Relaxed point defects in LaMg4In2 (Pnnm)

Each is one defect in a periodic cell, named by the atoms that it adds and removes. Nearby atoms may have rearranged, and its site needn't be the most stable one. Unless it was free, the lattice is the bulk crystal's, which may come from another functional.

One interstitial H atom (HIn4La2Mg8), relaxed in r2SCAN with the lattice free:
15
Lattice="0 0 4.6607 8.6515 -0.0557 4.6607 -0.0731 8.8435 0" pbc="T T T"
H 0.76 0.824 2.342
Mg 2.846 0.841 2.342
Mg 0.711 2.933 2.342
La 4.243 4.38 2.342
In 1.811 6.879 2.342
La 0.083 0.113 4.672
Mg 5.012 1.296 4.672
In 2.492 2.693 4.672
Mg 7.175 3.482 4.672
Mg 1.216 5.258 4.672
In 6.111 6.196 4.672
Mg 3.433 7.375 4.672
In 6.606 1.803 7.002
Mg 7.771 5.745 7.002
Mg 5.567 7.924 7.002
